Relaxed structures from a DFT study of the gas-phase ligand exchange GaF3 + TiCl4 → GaClF2 + TiCl3F

They can include metastable forms and fragments. Learned potentials proposed many of the starting structures.

The products' complex (4 Cl, 3 F, 1 Ga and 1 Ti atoms, singlet), relaxed in ωB97X-D3(BJ):
9
pbc="F F F"
Ga -0.525 1.515 -0.954
F 2.109 -1.303 1.241
F -0.04 1.507 -2.624
F 0.936 0.58 -0.051
Ti 0.483 -1.127 0.68
Cl -1.733 -0.26 -0.428
Cl -0.597 -1.29 2.538
Cl 0.29 -2.905 -0.522
Cl -0.923 3.283 0.12
